Relaxed structures from a DFT study of Re at the coincidence interface of Mo(110) with Ta-terminated WC-type TaN(0001)

They can include metastable forms and reference structures, such as a clean host or a free molecule. Learned potentials proposed many of the starting structures, and made any amorphous part.

A slab (Mo90N42ReTa56), relaxed in r2SCAN with the first 43 atoms held:
189
Lattice="0 7.7175 0 -13.6428 0 0 0 0 35.09" pbc="T T F"
N -2.921 0.584 13.675
N -5.828 1.098 13.682
N -8.746 1.564 13.696
N -11.68 2.104 13.707
N -0.978 2.755 13.675
N -3.889 3.339 13.678
N -6.8 3.826 13.684
N -9.723 4.302 13.704
N -12.662 4.89 13.697
N -1.952 5.534 13.675
N -4.857 6.083 13.681
N -7.773 6.551 13.688
N -10.701 7.053 13.709
N 0 7.683 13.682
Ta -1.297 1.133 15.141
Ta -12.984 3.204 15.148
Ta -2.275 3.939 15.149
Ta -0.32 6.031 15.143
Ta -11.999 0.39 15.154
Ta -4.219 1.757 15.163
Ta -7.124 2.152 15.162
Ta -10.029 2.562 15.171
Ta -5.192 4.478 15.163
Ta -8.088 4.849 15.164
Ta -11.01 5.319 15.166
Ta -3.247 6.723 15.158
Ta -6.16 7.177 15.162
Ta -9.056 7.554 15.168
Mo -5.319 0.777 17.499
Mo -13.533 0.854 17.535
Mo -8.064 0.914 17.482
Mo -10.793 0.975 17.549
Mo -6.231 3.389 17.485
Mo -0.805 3.413 17.541
Mo -8.98 3.528 17.492
Mo -4.416 5.9 17.528
Mo -7.147 6.01 17.481
Mo -9.89 6.125 17.516
Mo -2.626 0.784 17.587
Mo -3.522 3.332 17.566
Mo -11.696 3.512 17.573
Mo -12.614 6.034 17.56
Mo -1.721 5.962 17.573
Re -13.615 0.008 4.646
Ta -12.003 0.502 6.489
Ta -1.291 1.064 6.488
Ta -4.232 1.625 6.499
Ta -7.134 2.179 6.502
Ta -10.046 2.743 6.506
Ta -12.975 3.227 6.487
Ta -2.283 3.838 6.5
Ta -5.178 4.392 6.5
Ta -8.111 4.931 6.502
Ta -11.05 5.474 6.497
Ta -0.31 6.021 6.474
Ta -3.224 6.592 6.493
Ta -6.148 7.138 6.501
Ta -9.06 7.673 6.5
N -2.939 0.512 7.979
N -5.836 1.075 7.971
N -8.752 1.616 7.969
N -11.678 2.185 7.982
N -0.955 2.742 7.975
N -3.891 3.282 7.967
N -6.81 3.828 7.968
N -9.731 4.368 7.964
N -12.632 4.904 7.964
N -1.966 5.478 7.975
N -4.86 6.038 7.96
N -7.782 6.581 7.971
N -10.685 7.103 7.983
N -13.629 7.677 7.972
Ta -12.003 0.505 9.386
Ta -1.29 1.071 9.38
Ta -4.214 1.626 9.379
Ta -7.137 2.168 9.382
Ta -10.059 2.707 9.385
Ta -12.981 3.268 9.378
Ta -2.263 3.829 9.378
Ta -5.189 4.381 9.378
Ta -8.109 4.919 9.382
Ta -11.03 5.463 9.382
Ta -0.314 6.025 9.377
Ta -3.24 6.587 9.377
Ta -6.162 7.133 9.379
Ta -9.084 7.671 9.383
N -2.915 0.534 10.822
N -5.836 1.075 10.824
N -8.757 1.602 10.833
N -11.681 2.153 10.832
N -0.964 2.728 10.825
N -3.89 3.291 10.822
N -6.809 3.823 10.825
N -9.732 4.355 10.832
N -12.657 4.915 10.828
N -1.939 5.492 10.822
N -4.861 6.043 10.822
N -7.782 6.57 10.828
N -10.705 7.11 10.834
N -13.632 7.68 10.821
Ta -12.008 0.488 12.27
Ta -1.292 1.083 12.26
Ta -4.215 1.649 12.265
Ta -7.134 2.166 12.27
Ta -10.059 2.683 12.276
Ta -12.984 3.258 12.268
Ta -2.267 3.85 12.262
Ta -5.188 4.398 12.267
Ta -8.109 4.907 12.271
Ta -11.034 5.44 12.275
Ta -0.317 6.03 12.262
Ta -3.241 6.611 12.264
Ta -6.161 7.142 12.268
Ta -9.084 7.651 12.274
Mo -4.437 2.125 19.746
Mo -9.879 2.173 19.734
Mo -7.158 2.152 19.708
Mo -10.793 4.747 19.747
Mo -8.065 4.736 19.711
Mo -5.345 4.705 19.73
Mo -8.972 7.315 19.721
Mo -6.251 7.286 19.715
Mo -1.697 2.129 19.784
Mo -12.622 2.165 19.781
Mo -13.53 4.725 19.797
Mo -2.609 4.695 19.769
Mo -11.709 7.317 19.761
Mo -3.524 7.267 19.759
Mo -0.79 7.285 19.798
Mo -13.524 0.862 21.991
Mo -10.792 0.87 21.974
Mo -8.071 0.866 21.955
Mo -5.349 0.853 21.962
Mo -2.622 0.856 21.989
Mo -11.7 3.439 21.983
Mo -8.978 3.442 21.959
Mo -6.258 3.43 21.956
Mo -3.531 3.424 21.98
Mo -0.797 3.434 21.993
Mo -12.61 6.008 21.989
Mo -9.885 6.017 21.966
Mo -7.165 6.007 21.953
Mo -4.44 5.996 21.97
Mo -1.711 6.005 21.993
Mo -12.616 2.147 24.213
Mo -9.886 2.148 24.203
Mo -7.162 2.149 24.198
Mo -4.438 2.149 24.204
Mo -1.706 2.147 24.215
Mo -13.527 4.72 24.214
Mo -10.796 4.72 24.208
Mo -8.069 4.722 24.198
Mo -5.347 4.722 24.2
Mo -2.617 4.72 24.213
Mo -11.706 7.293 24.212
Mo -8.977 7.293 24.199
Mo -6.255 7.294 24.199
Mo -3.528 7.293 24.209
Mo -0.795 7.292 24.215
Mo -10.796 0.86 26.447
Mo -8.071 0.861 26.441
Mo -5.347 0.86 26.443
Mo -2.62 0.861 26.449
Mo -11.706 3.432 26.45
Mo -8.979 3.433 26.442
Mo -6.255 3.432 26.441
Mo -3.53 3.433 26.447
Mo -9.887 6.005 26.445
Mo -7.163 6.005 26.44
Mo -4.439 6.005 26.445
Mo -13.528 0.86 26.452
Mo -0.797 3.433 26.452
Mo -12.617 6.005 26.451
Mo -1.709 6.005 26.451
Mo -12.619 2.143 28.574
Mo -9.888 2.142 28.572
Mo -7.163 2.146 28.57
Mo -1.707 2.15 28.575
Mo -4.437 2.151 28.573
Mo -13.53 4.718 28.575
Mo -10.798 4.714 28.573
Mo -8.071 4.716 28.57
Mo -5.346 4.723 28.571
Mo -2.617 4.723 28.574
Mo -11.708 7.287 28.573
Mo -8.979 7.287 28.571
Mo -6.255 7.293 28.57
Mo -3.527 7.296 28.574
Mo -0.797 7.293 28.575

A slab (Mo90N42ReTa56), relaxed in r2SCAN with the first 43 atoms held:
189
Lattice="0 7.7175 0 -13.6428 0 0 0 0 35.09" pbc="T T F"
N -2.921 0.584 13.675
N -5.828 1.098 13.682
N -8.746 1.564 13.696
N -11.68 2.104 13.707
N -0.978 2.755 13.675
N -3.889 3.339 13.678
N -6.8 3.826 13.684
N -9.723 4.302 13.704
N -12.662 4.89 13.697
N -1.952 5.534 13.675
N -4.857 6.083 13.681
N -7.773 6.551 13.688
N -10.701 7.053 13.709
N 0 7.683 13.682
Ta -1.297 1.133 15.141
Ta -12.984 3.204 15.148
Ta -2.275 3.939 15.149
Ta -0.32 6.031 15.143
Ta -11.999 0.39 15.154
Ta -4.219 1.757 15.163
Ta -7.124 2.152 15.162
Ta -10.029 2.562 15.171
Ta -5.192 4.478 15.163
Ta -8.088 4.849 15.164
Ta -11.01 5.319 15.166
Ta -3.247 6.723 15.158
Ta -6.16 7.177 15.162
Ta -9.056 7.554 15.168
Mo -5.319 0.777 17.499
Mo -13.533 0.854 17.535
Mo -8.064 0.914 17.482
Mo -10.793 0.975 17.549
Mo -6.231 3.389 17.485
Mo -0.805 3.413 17.541
Mo -8.98 3.528 17.492
Mo -4.416 5.9 17.528
Mo -7.147 6.01 17.481
Mo -9.89 6.125 17.516
Mo -2.626 0.784 17.587
Mo -3.522 3.332 17.566
Mo -11.696 3.512 17.573
Mo -12.614 6.034 17.56
Mo -1.721 5.962 17.573
Re -1.635 7.08 4.677
Ta -11.96 0.527 6.483
Ta -1.281 1.087 6.49
Ta -4.236 1.649 6.482
Ta -7.131 2.177 6.506
Ta -10.051 2.716 6.512
Ta -12.977 3.268 6.506
Ta -2.267 3.8 6.471
Ta -5.194 4.377 6.508
Ta -8.111 4.927 6.504
Ta -11.027 5.469 6.507
Ta -0.285 6.005 6.497
Ta -3.277 6.572 6.497
Ta -6.166 7.135 6.503
Ta -9.079 7.685 6.509
N -1.94 5.479 7.95
N -2.916 0.524 7.954
N -5.841 1.075 7.965
N -8.757 1.614 7.977
N -11.672 2.161 7.97
N -0.956 2.758 7.979
N -3.893 3.277 7.958
N -6.813 3.824 7.975
N -9.729 4.369 7.975
N -12.617 4.896 7.993
N -4.907 6.021 7.991
N -7.787 6.579 7.973
N -10.698 7.127 7.971
N -13.623 7.683 7.953
Ta -12.007 0.504 9.378
Ta -1.288 1.073 9.374
Ta -4.212 1.624 9.373
Ta -7.138 2.167 9.385
Ta -10.056 2.706 9.389
Ta -12.978 3.265 9.385
Ta -2.263 3.834 9.37
Ta -5.193 4.377 9.384
Ta -8.113 4.917 9.385
Ta -11.029 5.463 9.388
Ta -0.308 6.026 9.377
Ta -3.243 6.587 9.376
Ta -6.167 7.132 9.383
Ta -9.084 7.671 9.388
N -2.914 0.534 10.814
N -5.834 1.075 10.824
N -8.758 1.602 10.834
N -11.682 2.151 10.831
N -0.966 2.73 10.82
N -3.886 3.289 10.819
N -6.809 3.822 10.828
N -9.732 4.354 10.835
N -12.656 4.916 10.828
N -1.939 5.492 10.813
N -4.863 6.042 10.823
N -7.784 6.57 10.83
N -10.708 7.111 10.834
N -13.632 7.681 10.817
Ta -12.009 0.488 12.271
Ta -1.293 1.084 12.259
Ta -4.214 1.649 12.264
Ta -7.134 2.166 12.271
Ta -10.059 2.683 12.278
Ta -12.985 3.258 12.27
Ta -2.267 3.85 12.26
Ta -5.187 4.397 12.268
Ta -8.109 4.907 12.273
Ta -11.035 5.441 12.277
Ta -0.318 6.031 12.263
Ta -3.241 6.611 12.261
Ta -6.16 7.142 12.269
Ta -9.084 7.651 12.276
Mo -4.435 2.128 19.746
Mo -9.878 2.176 19.734
Mo -7.157 2.155 19.708
Mo -10.791 4.749 19.747
Mo -8.063 4.738 19.711
Mo -5.344 4.707 19.73
Mo -8.97 7.317 19.721
Mo -6.25 7.288 19.715
Mo -1.695 2.132 19.784
Mo -12.62 2.167 19.781
Mo -13.528 4.728 19.797
Mo -2.607 4.698 19.769
Mo -11.707 7.32 19.761
Mo -3.523 7.27 19.759
Mo -0.789 7.288 19.798
Mo -13.521 0.867 21.991
Mo -10.789 0.875 21.974
Mo -8.068 0.871 21.955
Mo -5.346 0.858 21.962
Mo -2.619 0.861 21.989
Mo -11.696 3.444 21.983
Mo -8.975 3.447 21.959
Mo -6.255 3.435 21.956
Mo -3.528 3.429 21.981
Mo -0.794 3.439 21.993
Mo -12.607 6.013 21.989
Mo -9.882 6.022 21.966
Mo -7.162 6.012 21.953
Mo -4.437 6.001 21.971
Mo -1.708 6.01 21.993
Mo -12.612 2.154 24.213
Mo -9.882 2.155 24.203
Mo -7.158 2.156 24.198
Mo -4.434 2.156 24.204
Mo -1.701 2.154 24.215
Mo -13.522 4.726 24.214
Mo -10.792 4.727 24.208
Mo -8.065 4.728 24.198
Mo -5.343 4.729 24.2
Mo -2.613 4.727 24.213
Mo -11.702 7.3 24.212
Mo -8.973 7.3 24.199
Mo -6.251 7.301 24.199
Mo -3.524 7.3 24.209
Mo -0.79 7.299 24.215
Mo -10.791 0.868 26.447
Mo -8.066 0.869 26.441
Mo -5.342 0.868 26.443
Mo -2.615 0.869 26.449
Mo -11.701 3.44 26.45
Mo -8.974 3.441 26.442
Mo -6.25 3.44 26.441
Mo -3.525 3.441 26.447
Mo -9.882 6.013 26.445
Mo -7.158 6.013 26.44
Mo -4.434 6.013 26.445
Mo -13.523 0.868 26.452
Mo -0.792 3.441 26.452
Mo -12.612 6.013 26.452
Mo -1.704 6.013 26.451
Mo -12.614 2.152 28.574
Mo -9.882 2.151 28.572
Mo -7.157 2.155 28.57
Mo -4.431 2.16 28.573
Mo -1.702 2.159 28.575
Mo -13.524 4.727 28.575
Mo -10.792 4.723 28.573
Mo -8.066 4.725 28.57
Mo -5.34 4.732 28.571
Mo -2.612 4.732 28.574
Mo -11.703 7.296 28.573
Mo -8.974 7.296 28.571
Mo -6.249 7.302 28.57
Mo -3.521 7.305 28.574
Mo -0.792 7.302 28.575

A slab (Mo89N42ReTa56), relaxed in r2SCAN with the first 43 atoms held:
188
Lattice="0 7.7175 0 -13.6428 0 0 0 0 35.09" pbc="T T F"
N -2.921 0.584 13.675
N -5.828 1.098 13.682
N -8.746 1.564 13.696
N -11.68 2.104 13.707
N -0.978 2.755 13.675
N -3.889 3.339 13.678
N -6.8 3.826 13.684
N -9.723 4.302 13.704
N -12.662 4.89 13.697
N -1.952 5.534 13.675
N -4.857 6.083 13.681
N -7.773 6.551 13.688
N -10.701 7.053 13.709
N 0 7.683 13.682
Ta -1.297 1.133 15.141
Ta -12.984 3.204 15.148
Ta -2.275 3.939 15.149
Ta -0.32 6.031 15.143
Ta -11.999 0.39 15.154
Ta -4.219 1.757 15.163
Ta -7.124 2.152 15.162
Ta -10.029 2.562 15.171
Ta -5.192 4.478 15.163
Ta -8.088 4.849 15.164
Ta -11.01 5.319 15.166
Ta -3.247 6.723 15.158
Ta -6.16 7.177 15.162
Ta -9.056 7.554 15.168
Mo -5.319 0.777 17.499
Mo -13.533 0.854 17.535
Mo -8.064 0.914 17.482
Mo -10.793 0.975 17.549
Mo -6.231 3.389 17.485
Mo -0.805 3.413 17.541
Mo -8.98 3.528 17.492
Mo -4.416 5.9 17.528
Mo -7.147 6.01 17.481
Mo -9.89 6.125 17.516
Mo -2.626 0.784 17.587
Mo -3.522 3.332 17.566
Mo -11.696 3.512 17.573
Mo -12.614 6.034 17.56
Mo -1.721 5.962 17.573
Ta -12.003 0.514 6.506
Ta -1.284 1.071 6.501
Ta -4.21 1.624 6.5
Ta -7.134 2.171 6.505
Ta -10.056 2.718 6.508
Ta -12.978 3.272 6.505
Ta -2.259 3.829 6.5
Ta -5.185 4.379 6.502
Ta -8.108 4.925 6.506
Ta -11.029 5.474 6.507
Ta -0.309 6.03 6.503
Ta -3.235 6.586 6.5
Ta -6.16 7.134 6.503
Ta -9.082 7.68 6.507
N -2.911 0.524 7.968
N -5.835 1.071 7.971
N -8.758 1.614 7.976
N -11.68 2.165 7.975
N -0.961 2.725 7.97
N -3.886 3.28 7.968
N -6.809 3.824 7.972
N -9.732 4.369 7.977
N -12.655 4.924 7.974
N -1.936 5.484 7.968
N -4.86 6.035 7.969
N -7.784 6.577 7.974
N -10.706 7.125 7.976
N -13.629 7.683 7.971
Ta -12.007 0.506 9.383
Ta -1.288 1.07 9.376
Ta -4.213 1.625 9.376
Ta -7.136 2.166 9.381
Ta -10.059 2.708 9.386
Ta -12.982 3.266 9.381
Ta -2.263 3.829 9.376
Ta -5.187 4.379 9.378
Ta -8.11 4.918 9.383
Ta -11.033 5.465 9.385
Ta -0.314 6.027 9.379
Ta -3.238 6.587 9.376
Ta -6.162 7.132 9.379
Ta -9.085 7.671 9.385
N -2.913 0.534 10.819
N -5.835 1.074 10.823
N -8.758 1.602 10.832
N -11.682 2.153 10.831
N -0.964 2.729 10.821
N -3.887 3.29 10.819
N -6.809 3.822 10.826
N -9.733 4.354 10.833
N -12.657 4.916 10.827
N -1.939 5.491 10.819
N -4.861 6.042 10.821
N -7.783 6.57 10.829
N -10.707 7.111 10.833
N -13.632 7.681 10.823
Ta -12.009 0.488 12.272
Ta -1.292 1.083 12.262
Ta -4.215 1.648 12.265
Ta -7.134 2.166 12.27
Ta -10.059 2.683 12.277
Ta -12.984 3.258 12.269
Ta -2.267 3.85 12.262
Ta -5.187 4.398 12.267
Ta -8.109 4.907 12.272
Ta -11.034 5.441 12.276
Ta -0.317 6.03 12.265
Ta -3.241 6.611 12.264
Ta -6.16 7.142 12.268
Ta -9.084 7.651 12.275
Mo -4.434 2.131 19.746
Mo -9.877 2.178 19.734
Mo -7.155 2.158 19.709
Mo -8.062 4.741 19.711
Mo -5.342 4.71 19.73
Mo -10.789 4.753 19.748
Mo -8.968 7.32 19.722
Mo -6.249 7.291 19.714
Mo -1.693 2.134 19.785
Mo -12.617 2.17 19.781
Mo -13.526 4.731 19.799
Mo -2.605 4.701 19.769
Mo -11.706 7.322 19.762
Mo -3.521 7.272 19.76
Mo -0.786 7.291 19.798
Mo -13.517 0.872 21.993
Mo -10.786 0.88 21.977
Mo -8.066 0.876 21.954
Mo -5.343 0.863 21.96
Mo -2.614 0.867 21.988
Mo -11.693 3.449 21.986
Mo -6.252 3.44 21.955
Mo -3.524 3.435 21.98
Mo -0.788 3.445 21.993
Mo -8.972 3.453 21.961
Mo -12.603 6.019 21.991
Mo -9.879 6.026 21.968
Mo -7.159 6.018 21.955
Mo -4.433 6.005 21.968
Mo -1.704 6.015 21.994
Mo -12.606 2.162 24.217
Mo -9.877 2.162 24.207
Mo -7.153 2.163 24.197
Mo -4.428 2.164 24.2
Mo -1.696 2.162 24.214
Mo -13.517 4.735 24.217
Mo -10.786 4.735 24.212
Mo -8.061 4.734 24.2
Mo -5.337 4.737 24.199
Mo -2.604 4.739 24.209
Mo -11.698 7.307 24.216
Mo -8.968 7.307 24.202
Mo -6.248 7.305 24.194
Mo -3.519 7.308 24.208
Mo -0.784 7.309 24.217
Mo -8.058 0.882 26.444
Mo -5.339 0.873 26.432
Mo -2.606 0.873 26.446
Mo -6.246 3.454 26.438
Mo -3.515 3.455 26.436
Mo -9.875 6.025 26.449
Mo -7.149 6.023 26.446
Mo -4.428 6.022 26.447
Mo -13.519 0.879 26.461
Mo -10.784 0.877 26.452
Mo -8.966 3.449 26.45
Mo -0.787 3.445 26.456
Mo -11.695 3.45 26.455
Mo -12.606 6.02 26.455
Mo -1.7 6.022 26.457
Re -4.424 2.169 28.49
Mo -12.607 2.159 28.579
Mo -9.874 2.165 28.577
Mo -7.126 2.173 28.581
Mo -1.72 2.161 28.587
Mo -13.522 4.725 28.579
Mo -10.784 4.737 28.577
Mo -8.05 4.742 28.57
Mo -5.327 4.728 28.583
Mo -2.616 4.724 28.574
Mo -11.696 7.303 28.577
Mo -8.962 7.319 28.576
Mo -6.23 7.33 28.57
Mo -3.52 7.329 28.586
Mo -0.794 7.306 28.574

A slab (Mo89N42ReTa56), relaxed in r2SCAN with the first 43 atoms held:
188
Lattice="0 7.7175 0 -13.6428 0 0 0 0 35.09" pbc="T T F"
N -2.921 0.584 13.675
N -5.828 1.098 13.682
N -8.746 1.564 13.696
N -11.68 2.104 13.707
N -0.978 2.755 13.675
N -3.889 3.339 13.678
N -6.8 3.826 13.684
N -9.723 4.302 13.704
N -12.662 4.89 13.697
N -1.952 5.534 13.675
N -4.857 6.083 13.681
N -7.773 6.551 13.688
N -10.701 7.053 13.709
N 0 7.683 13.682
Ta -1.297 1.133 15.141
Ta -12.984 3.204 15.148
Ta -2.275 3.939 15.149
Ta -0.32 6.031 15.143
Ta -11.999 0.39 15.154
Ta -4.219 1.757 15.163
Ta -7.124 2.152 15.162
Ta -10.029 2.562 15.171
Ta -5.192 4.478 15.163
Ta -8.088 4.849 15.164
Ta -11.01 5.319 15.166
Ta -3.247 6.723 15.158
Ta -6.16 7.177 15.162
Ta -9.056 7.554 15.168
Mo -5.319 0.777 17.499
Mo -13.533 0.854 17.535
Mo -8.064 0.914 17.482
Mo -10.793 0.975 17.549
Mo -6.231 3.389 17.485
Mo -0.805 3.413 17.541
Mo -8.98 3.528 17.492
Mo -4.416 5.9 17.528
Mo -7.147 6.01 17.481
Mo -9.89 6.125 17.516
Mo -2.626 0.784 17.587
Mo -3.522 3.332 17.566
Mo -11.696 3.512 17.573
Mo -12.614 6.034 17.56
Mo -1.721 5.962 17.573
Ta -12.003 0.514 6.506
Ta -1.284 1.071 6.501
Ta -4.21 1.624 6.5
Ta -7.134 2.171 6.505
Ta -10.056 2.718 6.508
Ta -12.978 3.272 6.505
Ta -2.259 3.829 6.5
Ta -5.185 4.379 6.502
Ta -8.108 4.925 6.506
Ta -11.029 5.474 6.507
Ta -0.309 6.03 6.503
Ta -3.235 6.586 6.5
Ta -6.16 7.134 6.503
Ta -9.082 7.68 6.507
N -2.911 0.523 7.968
N -5.835 1.071 7.971
N -8.758 1.614 7.976
N -11.68 2.165 7.975
N -0.961 2.725 7.97
N -3.886 3.28 7.968
N -6.809 3.824 7.972
N -9.732 4.368 7.977
N -12.655 4.924 7.974
N -1.936 5.484 7.968
N -4.86 6.035 7.969
N -7.784 6.577 7.974
N -10.706 7.125 7.976
N -13.629 7.683 7.971
Ta -12.007 0.506 9.383
Ta -1.288 1.07 9.376
Ta -4.213 1.625 9.376
Ta -7.136 2.166 9.381
Ta -10.059 2.708 9.386
Ta -12.982 3.266 9.381
Ta -2.263 3.829 9.376
Ta -5.187 4.379 9.378
Ta -8.11 4.918 9.383
Ta -11.033 5.465 9.385
Ta -0.314 6.027 9.379
Ta -3.238 6.587 9.376
Ta -6.162 7.132 9.379
Ta -9.085 7.671 9.385
N -2.913 0.534 10.819
N -5.835 1.074 10.823
N -8.758 1.602 10.832
N -11.682 2.153 10.831
N -0.964 2.729 10.821
N -3.887 3.29 10.819
N -6.809 3.822 10.825
N -9.733 4.354 10.833
N -12.657 4.916 10.827
N -1.939 5.491 10.819
N -4.861 6.042 10.821
N -7.783 6.57 10.829
N -10.707 7.111 10.833
N -13.632 7.681 10.823
Ta -12.009 0.488 12.272
Ta -1.292 1.083 12.262
Ta -4.215 1.648 12.265
Ta -7.134 2.166 12.27
Ta -10.059 2.683 12.277
Ta -12.984 3.258 12.269
Ta -2.267 3.85 12.262
Ta -5.187 4.398 12.267
Ta -8.109 4.907 12.272
Ta -11.034 5.44 12.276
Ta -0.317 6.03 12.265
Ta -3.241 6.611 12.264
Ta -6.16 7.142 12.268
Ta -9.084 7.651 12.275
Mo -4.437 2.125 19.747
Mo -9.88 2.172 19.735
Mo -7.158 2.151 19.709
Mo -10.794 4.746 19.748
Mo -8.065 4.734 19.712
Mo -5.345 4.704 19.731
Mo -8.973 7.314 19.721
Mo -6.253 7.285 19.715
Mo -1.697 2.128 19.784
Mo -12.622 2.163 19.781
Mo -13.53 4.724 19.798
Mo -2.61 4.694 19.769
Mo -11.71 7.316 19.762
Mo -3.525 7.266 19.759
Mo -0.791 7.284 19.798
Mo -13.527 0.861 21.993
Mo -10.794 0.869 21.975
Mo -8.072 0.865 21.955
Mo -5.349 0.851 21.963
Mo -2.624 0.855 21.988
Mo -11.701 3.437 21.983
Mo -8.979 3.441 21.96
Mo -6.257 3.426 21.959
Mo -3.531 3.422 21.981
Mo -0.797 3.434 21.989
Mo -12.614 6.008 21.992
Mo -9.887 6.015 21.967
Mo -7.166 6.005 21.953
Mo -4.443 5.992 21.967
Mo -1.714 6.004 21.993
Mo -12.619 2.144 24.213
Mo -9.888 2.146 24.202
Mo -7.162 2.146 24.199
Mo -4.433 2.144 24.209
Mo -1.709 2.143 24.215
Mo -13.531 4.716 24.214
Mo -10.798 4.717 24.208
Mo -8.071 4.72 24.197
Mo -5.346 4.721 24.201
Mo -2.619 4.718 24.213
Mo -11.71 7.291 24.214
Mo -8.979 7.29 24.198
Mo -6.256 7.293 24.198
Mo -3.528 7.293 24.21
Mo -0.803 7.294 24.22
Mo -10.793 0.856 26.445
Mo -8.078 0.859 26.438
Mo -5.345 0.857 26.441
Mo -11.709 3.426 26.45
Mo -8.98 3.432 26.442
Mo -6.254 3.434 26.439
Mo -3.529 3.428 26.445
Mo -9.89 6.001 26.445
Mo -7.165 6.006 26.439
Mo -4.437 6.014 26.444
Mo -1.714 6.005 26.449
Mo -13.535 0.857 26.451
Re -2.622 0.858 26.451
Mo -0.803 3.418 26.451
Mo -12.622 5.998 26.45
Mo -12.62 2.137 28.571
Mo -9.89 2.139 28.573
Mo -7.161 2.146 28.566
Mo -4.432 2.149 28.56
Mo -1.709 2.146 28.571
Mo -13.536 4.715 28.572
Mo -10.799 4.708 28.572
Mo -8.074 4.717 28.57
Mo -5.344 4.72 28.569
Mo -2.619 4.721 28.57
Mo -11.715 7.282 28.57
Mo -8.982 7.285 28.572
Mo -6.258 7.295 28.567
Mo -3.529 7.294 28.571
Mo -0.806 7.29 28.562
